Hexagonal CuSn4As3 from first principles

This crystal was built from CuZn4As3 (P-6m2; itself a randomly generated crystal) by replacing Zn by Cd, then replacing Cd by Sn.

How was it computed?
The geometry is from PBEsol (Quantum ESPRESSO, 60 Ry cutoff) under symmetry constraints. Values from the machine-learned potential PET-OMAD-S follow a separate relaxation.

Computing times, on virtual CPUs of a shared server
Method | k-points | One run
PBEsol (Quantum ESPRESSO) | 10×10×4 | 2.9 min on 8 CPUs
SCAN (VASP) | 10×10×4 | not given
PET-OMAD-S | n/a | under 1 s on 1 CPU
One run is the wall time to compute the 8-atom cell from scratch, at fixed geometry with those k-points, plus any analysis of its bands, orbitals and charges, which differs between methods.

A machine-learned potential finds that this structure, once disturbed, distorts and gains at least 126 meV per atom. The density of states is a broadened average over interpolated bands, and can be 20% or more from the value at the Fermi level itself.

Where are the atoms?
data_CuSn4As3
_symmetry_space_group_name_H-M 'P-6m2'
_symmetry_Int_Tables_number 187
_cell_length_a 4.961
_cell_length_b 4.961
_cell_length_c 8.514
_cell_angle_alpha 90
_cell_angle_beta 90
_cell_angle_gamma 120
loop_
_atom_site_label
_atom_site_fract_x
_atom_site_fract_y
_atom_site_fract_z
Cu1 0.6667 0.3333 0.5
Sn1 0 0 0
Sn2 0.3333 0.6667 0.1764
Sn3 0 0 0.5
As1 0.6667 0.3333 0.218
As2 0.3333 0.6667 0.5

What does the calculation predict?
Method | Formation energy (eV/atom) | Volume per atom (Å³) | Density of states at E_F (states/eV per atom)
PBEsol | 0.128 | 22.68 | 0.48
PET-OMAD-S | 0.139 | 22.77 | n/a

It has no band gap in PBEsol, and the states at the Fermi level are mainly Sn p and As p.

What is known of its stability?
At 0 K, PET-OMAD-S finds it unstable against strain. In PBEsol it is unstable against its elements.